Relaxed structures from a DFT study of an adlayer of atomic O on Co/Si-terminated CoSi2(110)

They can include metastable forms and reference structures, such as a clean host or a free molecule. Learned potentials proposed many of the starting structures, and made any amorphous part.

A slab (Co30O22Si60), relaxed in rev-vdW-DF2 with the first 54 atoms held:
112
Lattice="11.3475 0 0 -3.7825 10.6985 0 0 0 22.5" pbc="T T F"
Co 0 0 6
Si 6.935 0.446 6
Si 9.456 1.337 6
Co 5.043 1.783 6
Si 0.63 2.229 6
Si 3.152 3.12 6
Co -1.261 3.566 6
Si 5.674 4.012 6
Si 8.195 4.904 6
Co 3.783 5.349 6
Si -0.63 5.795 6
Si 1.891 6.687 6
Co -2.522 7.132 6
Si 4.413 7.578 6
Si 6.935 8.47 6
Co 2.522 8.915 6
Si -1.891 9.361 6
Si 0.63 10.253 6
Si 1.261 0.446 7.891
Co 8.195 0.892 7.891
Si 3.783 1.337 7.891
Si 6.304 2.229 7.891
Co 1.891 2.675 7.891
Si 8.826 3.12 7.891
Si 0 4.012 7.891
Co 6.935 4.458 7.891
Si 2.522 4.904 7.891
Si 5.043 5.795 7.891
Co 0.63 6.241 7.891
Si 7.565 6.687 7.891
Si -1.261 7.578 7.891
Co 5.674 8.024 7.891
Si 1.261 8.47 7.891
Si 3.782 9.361 7.891
Co -0.63 9.807 7.891
Si 6.304 10.253 7.891
Co 0 0 9.783
Si 6.935 0.446 9.783
Si 9.456 1.337 9.783
Co 5.043 1.783 9.783
Si 0.63 2.229 9.783
Si 3.152 3.12 9.783
Co -1.261 3.566 9.783
Si 5.674 4.012 9.783
Si 8.195 4.904 9.783
Co 3.783 5.349 9.783
Si -0.63 5.795 9.783
Si 1.891 6.687 9.783
Co -2.522 7.132 9.783
Si 4.413 7.578 9.783
Si 6.935 8.47 9.783
Co 2.522 8.915 9.783
Si -1.891 9.361 9.783
Si 0.63 10.253 9.783
Si 5.168 5.782 11.442
Si 0.031 4.085 11.538
Si 7.523 6.638 11.528
Si 1.139 8.48 11.487
Si 3.786 9.401 11.54
Si 6.21 10.239 11.497
Si 3.608 1.319 11.611
Si -1.186 7.528 11.57
Si 6.311 2.204 11.721
Co 1.792 2.748 11.686
Si 8.928 3.076 11.692
Co 6.996 4.409 11.747
Si 2.564 4.887 11.651
Co 0.669 6.237 11.704
Co -0.612 9.809 11.717
Co 5.576 7.998 11.77
Co 8.158 0.87 11.905
Si 0.589 0.972 12.325
O -1.76 8.054 13.021
Co 2.675 8.158 13.026
O 3.76 1.969 13.231
Co 3.874 6.245 13.153
Co -0.48 2.864 13.314
O -2.412 10.502 13.281
O 6.699 8.418 13.473
Co 10.078 0.47 13.562
Si -0.346 5.277 13.645
Co 8.108 7.149 13.61
Si 8.065 4.669 13.727
Si 5.613 5.045 13.659
Si 0.413 9.528 13.803
Si 3.333 10.572 13.783
Co 5.464 1.886 13.909
Si 3.131 3.569 13.877
O -1.968 5.681 13.968
O 1.655 10.678 14.013
Si 8.656 2.023 14.09
O 1.179 8.12 14.342
O 4.857 3.709 14.373
O 2.756 5.199 14.352
O 6.919 5.679 14.545
O 3.738 9.208 14.605
O 7.329 1.213 14.794
O 8.228 3.447 14.791
Si 1.831 6.579 14.824
Si -2.199 10.123 14.899
O 0.405 5.799 15.041
Si 4.153 7.632 15.032
Si 0.878 2.22 15.095
Si 6.606 8.912 15.065
O -0.616 9.835 15.061
O 2.342 2.917 15.182
O 6.109 10.436 15.207
O -0.508 2.971 15.357
O -3.12 8.858 15.45
O 1.124 0.744 15.738
O 5.584 7.865 15.825
O 2.897 7.102 15.998

A slab (Co30O22Si60), relaxed in rev-vdW-DF2 with the first 54 atoms held:
112
Lattice="11.3475 0 0 -3.7825 10.6985 0 0 0 22.5" pbc="T T F"
Co 0 0 6
Si 6.935 0.446 6
Si 9.456 1.337 6
Co 5.043 1.783 6
Si 0.63 2.229 6
Si 3.152 3.12 6
Co -1.261 3.566 6
Si 5.674 4.012 6
Si 8.195 4.904 6
Co 3.783 5.349 6
Si -0.63 5.795 6
Si 1.891 6.687 6
Co -2.522 7.132 6
Si 4.413 7.578 6
Si 6.935 8.47 6
Co 2.522 8.915 6
Si -1.891 9.361 6
Si 0.63 10.253 6
Si 1.261 0.446 7.891
Co 8.195 0.892 7.891
Si 3.783 1.337 7.891
Si 6.304 2.229 7.891
Co 1.891 2.675 7.891
Si 8.826 3.12 7.891
Si 0 4.012 7.891
Co 6.935 4.458 7.891
Si 2.522 4.904 7.891
Si 5.043 5.795 7.891
Co 0.63 6.241 7.891
Si 7.565 6.687 7.891
Si -1.261 7.578 7.891
Co 5.674 8.024 7.891
Si 1.261 8.47 7.891
Si 3.782 9.361 7.891
Co -0.63 9.807 7.891
Si 6.304 10.253 7.891
Co 0 0 9.783
Si 6.935 0.446 9.783
Si 9.456 1.337 9.783
Co 5.043 1.783 9.783
Si 0.63 2.229 9.783
Si 3.152 3.12 9.783
Co -1.261 3.566 9.783
Si 5.674 4.012 9.783
Si 8.195 4.904 9.783
Co 3.783 5.349 9.783
Si -0.63 5.795 9.783
Si 1.891 6.687 9.783
Co -2.522 7.132 9.783
Si 4.413 7.578 9.783
Si 6.935 8.47 9.783
Co 2.522 8.915 9.783
Si -1.891 9.361 9.783
Si 0.63 10.253 9.783
Si 1.09 8.465 11.422
Si 5.13 5.792 11.503
Si 7.491 6.598 11.522
Si 0.088 4.057 11.562
Si 3.729 9.446 11.595
Si 6.165 10.325 11.603
Si 3.613 1.343 11.668
Si 6.28 2.243 11.663
Si 8.978 3.184 11.721
Si 2.592 4.709 11.656
Co 0.928 6.204 11.667
Co 5.524 8.043 11.694
Co -0.668 9.759 11.703
Co 6.962 4.403 11.849
Si 0.897 0.583 11.928
Si -1.603 7.645 11.866
Co 8.081 0.94 12.038
Co 1.768 2.608 12.352
O 4.94 1.831 12.681
O -0.603 6.602 12.781
O -2.28 10.015 12.972
Co 3.726 6.17 13.144
Co 2.442 8.122 13.102
O 6.627 8.381 13.289
Co -0.769 3.348 13.402
Co 10.342 0.931 13.452
Co 8.113 7.289 13.479
Si 0.64 9.381 13.608
Si 5.405 4.819 13.703
Si 7.88 4.715 13.939
Si 3.243 10.617 13.939
Si -0.706 5.474 14.041
Si 8.482 1.862 14.096
Si 2.785 3.635 14.15
O 1.578 10.624 14.289
O 4.464 3.601 14.428
O 2.521 5.233 14.429
O 9.031 5.86 14.424
O 3.684 9.131 14.463
Co 4.855 1.744 14.612
Si -2.024 9.696 14.609
Si 1.218 1.869 14.666
O 8.459 3.369 14.728
O 6.553 5.207 14.833
Si 1.794 6.692 14.809
O -0.528 9.081 14.753
O -0.362 2.209 14.863
Si 6.576 8.921 14.862
O 6.307 10.468 14.938
Si 4.117 7.599 14.987
O 7.54 0.983 15.111
O 0.266 6.225 15.175
O 8.215 8.611 15.185
O 1.632 0.428 15.329
O 2.119 2.96 15.498
O 5.575 7.912 15.691
O 2.848 7.2 16.009
O 4.732 1.643 16.202

A slab (Co30O22Si60), relaxed in rev-vdW-DF2 with the first 54 atoms held:
112
Lattice="11.3475 0 0 -3.7825 10.6985 0 0 0 22.5" pbc="T T F"
Co 0 0 6
Si 6.935 0.446 6
Si 9.456 1.337 6
Co 5.043 1.783 6
Si 0.63 2.229 6
Si 3.152 3.12 6
Co -1.261 3.566 6
Si 5.674 4.012 6
Si 8.195 4.904 6
Co 3.783 5.349 6
Si -0.63 5.795 6
Si 1.891 6.687 6
Co -2.522 7.132 6
Si 4.413 7.578 6
Si 6.935 8.47 6
Co 2.522 8.915 6
Si -1.891 9.361 6
Si 0.63 10.253 6
Si 1.261 0.446 7.891
Co 8.195 0.892 7.891
Si 3.783 1.337 7.891
Si 6.304 2.229 7.891
Co 1.891 2.675 7.891
Si 8.826 3.12 7.891
Si 0 4.012 7.891
Co 6.935 4.458 7.891
Si 2.522 4.904 7.891
Si 5.043 5.795 7.891
Co 0.63 6.241 7.891
Si 7.565 6.687 7.891
Si -1.261 7.578 7.891
Co 5.674 8.024 7.891
Si 1.261 8.47 7.891
Si 3.782 9.361 7.891
Co -0.63 9.807 7.891
Si 6.304 10.253 7.891
Co 0 0 9.783
Si 6.935 0.446 9.783
Si 9.456 1.337 9.783
Co 5.043 1.783 9.783
Si 0.63 2.229 9.783
Si 3.152 3.12 9.783
Co -1.261 3.566 9.783
Si 5.674 4.012 9.783
Si 8.195 4.904 9.783
Co 3.783 5.349 9.783
Si -0.63 5.795 9.783
Si 1.891 6.687 9.783
Co -2.522 7.132 9.783
Si 4.413 7.578 9.783
Si 6.935 8.47 9.783
Co 2.522 8.915 9.783
Si -1.891 9.361 9.783
Si 0.63 10.253 9.783
Si 0.099 4.172 11.511
Si 0.983 8.582 11.476
Si 3.698 1.404 11.56
Si 6.376 2.137 11.582
Si 2.597 4.969 11.59
Si 5.06 5.7 11.644
Si 7.474 6.54 11.55
Si 3.732 9.318 11.606
Si 6.23 10.168 11.624
Co 0.855 6.338 11.686
Co 5.518 7.894 11.716
Co -0.757 9.932 11.732
Co 8.098 0.782 11.829
Si 8.987 3.034 11.812
Co 7.049 4.372 11.804
Co 1.889 2.8 11.862
Si -1.669 7.787 11.871
Si 0.527 1.025 12.144
O -0.74 6.626 12.724
Co 4.09 3.544 12.78
O 5.931 3.064 12.911
O 6.696 8.925 13.037
O -2.321 10.608 13.053
Co 3.599 6.272 13.248
Co 2.258 8.319 13.167
Co 9.9 1.222 13.268
Co -0.595 3.297 13.379
Co 8.023 7.567 13.379
Si 0.606 9.878 13.66
O 2.61 2.896 13.8
Si 7.078 0.361 13.942
O 5.405 0.438 14.043
Si 7.686 4.798 14.011
Si -0.881 5.582 14.068
O 8.808 6.055 14.3
O 2.042 5.389 14.43
O 3.476 9.438 14.423
Si 4.786 5 14.522
Si 6.528 9.253 14.704
Si -2.165 10.317 14.691
O 9.886 0.074 14.764
Si 1.542 6.952 14.827
O -0.602 9.885 14.843
O 6.338 5.266 14.868
Si 3.947 7.88 14.881
Si 8.955 2.243 15.134
O 8.289 3.721 15.094
Si 2.452 3.921 15.076
O 8.144 9.054 15.101
O 7.616 1.276 15.212
O -0.027 6.541 15.187
Si 0.197 2.31 15.41
O 5.512 8.188 15.416
O 1.118 0.917 15.51
O 3.941 4.233 15.741
O 2.715 7.436 15.965
O 1.286 3.394 16.073
O 10.14 2.238 16.307

A slab (Co30O22Si60, net moment 1.2 μB), relaxed in rev-vdW-DF2 with the first 54 atoms held:
112
Lattice="11.3475 0 0 -3.7825 10.6985 0 0 0 22.5" pbc="T T F"
Co 0 0 6
Si 6.935 0.446 6
Si 9.456 1.337 6
Co 5.043 1.783 6
Si 0.63 2.229 6
Si 3.152 3.12 6
Co -1.261 3.566 6
Si 5.674 4.012 6
Si 8.195 4.904 6
Co 3.783 5.349 6
Si -0.63 5.795 6
Si 1.891 6.687 6
Co -2.522 7.132 6
Si 4.413 7.578 6
Si 6.935 8.47 6
Co 2.522 8.915 6
Si -1.891 9.361 6
Si 0.63 10.253 6
Si 1.261 0.446 7.891
Co 8.195 0.892 7.891
Si 3.783 1.337 7.891
Si 6.304 2.229 7.891
Co 1.891 2.675 7.891
Si 8.826 3.12 7.891
Si 0 4.012 7.891
Co 6.935 4.458 7.891
Si 2.522 4.904 7.891
Si 5.043 5.795 7.891
Co 0.63 6.241 7.891
Si 7.565 6.687 7.891
Si -1.261 7.578 7.891
Co 5.674 8.024 7.891
Si 1.261 8.47 7.891
Si 3.782 9.361 7.891
Co -0.63 9.807 7.891
Si 6.304 10.253 7.891
Co 0 0 9.783
Si 6.935 0.446 9.783
Si 9.456 1.337 9.783
Co 5.043 1.783 9.783
Si 0.63 2.229 9.783
Si 3.152 3.12 9.783
Co -1.261 3.566 9.783
Si 5.674 4.012 9.783
Si 8.195 4.904 9.783
Co 3.783 5.349 9.783
Si -0.63 5.795 9.783
Si 1.891 6.687 9.783
Co -2.522 7.132 9.783
Si 4.413 7.578 9.783
Si 6.935 8.47 9.783
Co 2.522 8.915 9.783
Si -1.891 9.361 9.783
Si 0.63 10.253 9.783
Si 5.166 5.786 11.445
Si 0.035 4.086 11.537
Si 7.522 6.634 11.525
Si 1.127 8.487 11.491
Si 3.797 9.402 11.537
Si 6.212 10.241 11.497
Si 3.613 1.318 11.602
Si -1.187 7.519 11.567
Si 6.312 2.205 11.717
Co 1.794 2.745 11.686
Si 8.93 3.078 11.689
Co 6.999 4.407 11.748
Si 2.562 4.89 11.655
Co 0.668 6.242 11.699
Co -0.63 9.812 11.739
Co 5.587 8.004 11.756
Co 8.159 0.874 11.905
Si 0.589 0.973 12.328
O -1.751 8.059 13.018
Co 2.692 8.129 13.015
O 3.77 1.97 13.219
Co 3.863 6.225 13.159
Co -0.479 2.865 13.314
O -2.391 10.506 13.274
O 6.703 8.418 13.464
Co 10.076 0.47 13.562
Si -0.341 5.285 13.642
Co 8.113 7.151 13.605
Si 8.069 4.671 13.727
Si 5.618 5.038 13.658
Si 0.421 9.519 13.82
Si 3.34 10.573 13.784
Co 5.473 1.884 13.902
Si 3.138 3.567 13.882
O -1.964 5.683 13.964
O 1.662 10.675 14.004
Si 8.657 2.027 14.086
O 4.865 3.702 14.378
O 2.757 5.181 14.376
O 1.172 8.123 14.373
O 6.924 5.682 14.542
O 3.732 9.201 14.597
O 7.333 1.213 14.795
O 8.232 3.45 14.791
Si 1.834 6.577 14.825
Si -2.196 10.124 14.897
O 0.408 5.795 15.039
Si 4.153 7.627 15.03
Si 0.88 2.218 15.095
Si 6.608 8.909 15.057
O -0.614 9.848 15.068
O 2.355 2.89 15.178
O 6.108 10.431 15.203
O -0.497 2.982 15.355
O -3.117 8.856 15.44
O 1.111 0.738 15.736
O 5.587 7.863 15.817
O 2.904 7.097 16.001

A slab (Co30O24Si60), relaxed in rev-vdW-DF2 with the first 54 atoms held:
114
Lattice="11.3475 0 0 -3.7825 10.6985 0 0 0 22.5" pbc="T T F"
Co 0 0 6
Si 6.935 0.446 6
Si 9.456 1.337 6
Co 5.043 1.783 6
Si 0.63 2.229 6
Si 3.152 3.12 6
Co -1.261 3.566 6
Si 5.674 4.012 6
Si 8.195 4.904 6
Co 3.783 5.349 6
Si -0.63 5.795 6
Si 1.891 6.687 6
Co -2.522 7.132 6
Si 4.413 7.578 6
Si 6.935 8.47 6
Co 2.522 8.915 6
Si -1.891 9.361 6
Si 0.63 10.253 6
Si 1.261 0.446 7.891
Co 8.195 0.892 7.891
Si 3.783 1.337 7.891
Si 6.304 2.229 7.891
Co 1.891 2.675 7.891
Si 8.826 3.12 7.891
Si 0 4.012 7.891
Co 6.935 4.458 7.891
Si 2.522 4.904 7.891
Si 5.043 5.795 7.891
Co 0.63 6.241 7.891
Si 7.565 6.687 7.891
Si -1.261 7.578 7.891
Co 5.674 8.024 7.891
Si 1.261 8.47 7.891
Si 3.782 9.361 7.891
Co -0.63 9.807 7.891
Si 6.304 10.253 7.891
Co 0 0 9.783
Si 6.935 0.446 9.783
Si 9.456 1.337 9.783
Co 5.043 1.783 9.783
Si 0.63 2.229 9.783
Si 3.152 3.12 9.783
Co -1.261 3.566 9.783
Si 5.674 4.012 9.783
Si 8.195 4.904 9.783
Co 3.783 5.349 9.783
Si -0.63 5.795 9.783
Si 1.891 6.687 9.783
Co -2.522 7.132 9.783
Si 4.413 7.578 9.783
Si 6.935 8.47 9.783
Co 2.522 8.915 9.783
Si -1.891 9.361 9.783
Si 0.63 10.253 9.783
Si 1.042 8.475 11.434
Si 0.125 4.038 11.496
Si 5.172 5.754 11.543
Si 3.806 9.425 11.528
Si 3.589 1.336 11.56
Si 6.36 2.294 11.644
Co 0.83 6.216 11.646
Si 7.503 6.638 11.569
Si 6.248 10.209 11.618
Si 8.984 2.999 11.71
Co 7.172 4.451 11.712
Si 2.568 4.786 11.734
Co 5.527 7.951 11.69
Co -0.678 9.84 11.668
Si 1.01 0.674 11.829
Co 8.121 0.868 11.792
Si -1.578 7.731 11.835
Co 1.56 2.787 12.764
O -0.63 6.71 12.867
Co 10.41 1.34 12.956
O 6.751 8.988 13.03
O -2.162 10.28 13.006
O 3.357 1.884 13.124
O 5.649 3.032 13.093
Co 2.468 8.326 13.058
Co 3.789 6.235 13.162
Co -0.852 3.512 13.382
Co 8.077 7.615 13.401
Si 0.764 9.73 13.547
Si 7.236 0.371 13.831
Si 5.169 4.573 13.829
Si 7.961 4.786 13.892
O 5.515 0.366 14.004
O 3.742 9.493 14.298
Si -0.779 6.173 14.433
O 8.879 6.168 14.468
Co 4.638 1.991 14.588
O 8.834 3.558 14.607
Si 2.35 4.006 14.568
O -0.162 4.727 14.561
O 2.348 5.643 14.621
Si -1.938 10.153 14.642
O 10.046 0.182 14.679
O 6.524 4.935 14.714
Si 6.66 9.338 14.684
O 4.036 3.787 14.849
Si 4.171 7.944 14.813
O -0.394 9.684 14.772
Si 9.308 1.9 14.886
Si 1.796 7.197 14.906
O 7.788 1.293 15.101
O -3.095 9.029 15.103
Si 0.648 2.201 15.172
O 1.449 0.782 15.443
O 0.2 7.1 15.382
O 5.697 8.256 15.419
O 1.659 3.301 15.88
O 10.533 2.225 15.972
O 2.984 7.682 15.983
O 4.732 1.603 16.141

A slab (Co30O24Si60), relaxed in rev-vdW-DF2 with the first 54 atoms held:
114
Lattice="11.3475 0 0 -3.7825 10.6985 0 0 0 22.5" pbc="T T F"
Co 0 0 6
Si 6.935 0.446 6
Si 9.456 1.337 6
Co 5.043 1.783 6
Si 0.63 2.229 6
Si 3.152 3.12 6
Co -1.261 3.566 6
Si 5.674 4.012 6
Si 8.195 4.904 6
Co 3.783 5.349 6
Si -0.63 5.795 6
Si 1.891 6.687 6
Co -2.522 7.132 6
Si 4.413 7.578 6
Si 6.935 8.47 6
Co 2.522 8.915 6
Si -1.891 9.361 6
Si 0.63 10.253 6
Si 1.261 0.446 7.891
Co 8.195 0.892 7.891
Si 3.783 1.337 7.891
Si 6.304 2.229 7.891
Co 1.891 2.675 7.891
Si 8.826 3.12 7.891
Si 0 4.012 7.891
Co 6.935 4.458 7.891
Si 2.522 4.904 7.891
Si 5.043 5.795 7.891
Co 0.63 6.241 7.891
Si 7.565 6.687 7.891
Si -1.261 7.578 7.891
Co 5.674 8.024 7.891
Si 1.261 8.47 7.891
Si 3.782 9.361 7.891
Co -0.63 9.807 7.891
Si 6.304 10.253 7.891
Co 0 0 9.783
Si 6.935 0.446 9.783
Si 9.456 1.337 9.783
Co 5.043 1.783 9.783
Si 0.63 2.229 9.783
Si 3.152 3.12 9.783
Co -1.261 3.566 9.783
Si 5.674 4.012 9.783
Si 8.195 4.904 9.783
Co 3.783 5.349 9.783
Si -0.63 5.795 9.783
Si 1.891 6.687 9.783
Co -2.522 7.132 9.783
Si 4.413 7.578 9.783
Si 6.935 8.47 9.783
Co 2.522 8.915 9.783
Si -1.891 9.361 9.783
Si 0.63 10.253 9.783
Si 3.658 1.269 11.509
Si 0.159 4.082 11.45
Si 5.199 5.781 11.506
Si 1.07 8.515 11.476
Si 6.304 2.258 11.625
Si 2.589 4.93 11.585
Co 0.798 6.257 11.649
Si 7.531 6.582 11.567
Si 3.718 9.319 11.609
Si 6.18 10.192 11.585
Co 5.556 7.96 11.658
Co -0.706 9.821 11.683
Co 7.999 0.813 11.849
Si 9.002 2.984 11.826
Co 7.147 4.401 11.794
Si -1.609 7.739 11.876
Co 1.984 2.859 12.111
Si 0.529 0.999 12.165
O -0.719 6.577 12.819
O 3.488 1.904 13.041
O 5.747 3.255 12.965
Co 3.71 6.315 13.011
O 6.719 8.919 13.014
O -2.3 10.554 13.027
Co 2.357 8.372 13.214
Co 9.808 1.107 13.289
Co -0.336 2.918 13.271
Co 8.058 7.605 13.395
Si 0.634 9.736 13.632
Si 4.986 4.635 13.776
Si 7.145 0.344 13.978
Si 7.764 4.833 14.042
O 5.402 0.375 14.099
Si 2.163 3.874 14.308
O 2.069 5.524 14.319
O -0.486 4.448 14.369
Si -0.897 5.967 14.355
O 8.786 6.164 14.481
O 3.557 9.463 14.519
Co 4.471 1.965 14.671
O 3.852 3.77 14.716
O 6.262 5.156 14.682
Si 6.558 9.197 14.683
Si -2.12 10.199 14.652
O 9.909 0.008 14.822
Si 4.023 7.862 14.841
O -0.571 9.744 14.81
Si 1.652 7.045 14.878
Si 8.999 2.239 15.124
O 8.341 3.721 15.09
O 8.176 8.953 15.06
O 7.638 1.293 15.244
Si 0.319 2.139 15.351
O 0.065 6.852 15.356
O 5.589 8.078 15.364
O 1.179 0.742 15.559
O 1.502 3.245 15.683
O 2.887 7.368 15.982
O 4.768 1.798 16.231
O 10.258 2.238 16.228

A slab (Co30O24Si60, net moment 2.9 μB), relaxed in rev-vdW-DF2 with the first 54 atoms held:
114
Lattice="11.3475 0 0 -3.7825 10.6985 0 0 0 22.5" pbc="T T F"
Co 0 0 6
Si 6.935 0.446 6
Si 9.456 1.337 6
Co 5.043 1.783 6
Si 0.63 2.229 6
Si 3.152 3.12 6
Co -1.261 3.566 6
Si 5.674 4.012 6
Si 8.195 4.904 6
Co 3.783 5.349 6
Si -0.63 5.795 6
Si 1.891 6.687 6
Co -2.522 7.132 6
Si 4.413 7.578 6
Si 6.935 8.47 6
Co 2.522 8.915 6
Si -1.891 9.361 6
Si 0.63 10.253 6
Si 1.261 0.446 7.891
Co 8.195 0.892 7.891
Si 3.783 1.337 7.891
Si 6.304 2.229 7.891
Co 1.891 2.675 7.891
Si 8.826 3.12 7.891
Si 0 4.012 7.891
Co 6.935 4.458 7.891
Si 2.522 4.904 7.891
Si 5.043 5.795 7.891
Co 0.63 6.241 7.891
Si 7.565 6.687 7.891
Si -1.261 7.578 7.891
Co 5.674 8.024 7.891
Si 1.261 8.47 7.891
Si 3.782 9.361 7.891
Co -0.63 9.807 7.891
Si 6.304 10.253 7.891
Co 0 0 9.783
Si 6.935 0.446 9.783
Si 9.456 1.337 9.783
Co 5.043 1.783 9.783
Si 0.63 2.229 9.783
Si 3.152 3.12 9.783
Co -1.261 3.566 9.783
Si 5.674 4.012 9.783
Si 8.195 4.904 9.783
Co 3.783 5.349 9.783
Si -0.63 5.795 9.783
Si 1.891 6.687 9.783
Co -2.522 7.132 9.783
Si 4.413 7.578 9.783
Si 6.935 8.47 9.783
Co 2.522 8.915 9.783
Si -1.891 9.361 9.783
Si 0.63 10.253 9.783
Si 1.045 8.476 11.436
Si 0.116 4.034 11.504
Si 5.142 5.796 11.538
Si 3.809 9.43 11.527
Si 3.599 1.34 11.578
Si 6.37 2.267 11.6
Co 0.827 6.217 11.648
Si 7.515 6.613 11.569
Si 6.251 10.231 11.615
Si 8.975 3.029 11.705
Si 2.571 4.797 11.739
Co 5.542 7.97 11.696
Co -0.673 9.847 11.672
Si 1.023 0.674 11.816
Co 8.121 0.879 11.788
Co 7.115 4.451 11.753
Si -1.582 7.736 11.834
Co 1.573 2.792 12.758
Co 10.423 1.369 12.934
O 5.793 3.233 12.936
O -0.632 6.72 12.869
O 6.748 9.004 13.03
O -2.161 10.285 13.007
O 3.406 1.934 13.121
Co 2.471 8.342 13.065
Co 3.781 6.24 13.183
Co -0.857 3.53 13.408
Co 8.071 7.625 13.396
Si 0.761 9.743 13.544
Si 7.22 0.402 13.831
Si 5.161 4.588 13.854
Si 7.95 4.813 13.917
O 5.495 0.391 14.027
O 3.729 9.522 14.299
Si -0.778 6.196 14.439
O 8.879 6.19 14.479
O 8.833 3.583 14.614
Si 2.347 4.021 14.561
O -0.149 4.756 14.57
Si -1.944 10.161 14.641
O 10.042 0.204 14.695
Co 4.535 1.915 14.745
O 6.514 4.954 14.744
O 2.361 5.656 14.658
Si 6.652 9.361 14.684
O 4.035 3.762 14.838
Si 4.16 7.975 14.822
O -0.396 9.704 14.777
Si 9.312 1.914 14.881
Si 1.798 7.212 14.915
O 7.787 1.322 15.091
O -3.104 9.043 15.103
Si 0.649 2.215 15.164
O 1.454 0.796 15.44
O 0.2 7.129 15.383
O 5.687 8.283 15.422
O 1.665 3.309 15.874
O 10.537 2.248 15.968
O 2.976 7.715 15.994
O 5.002 1.731 16.266
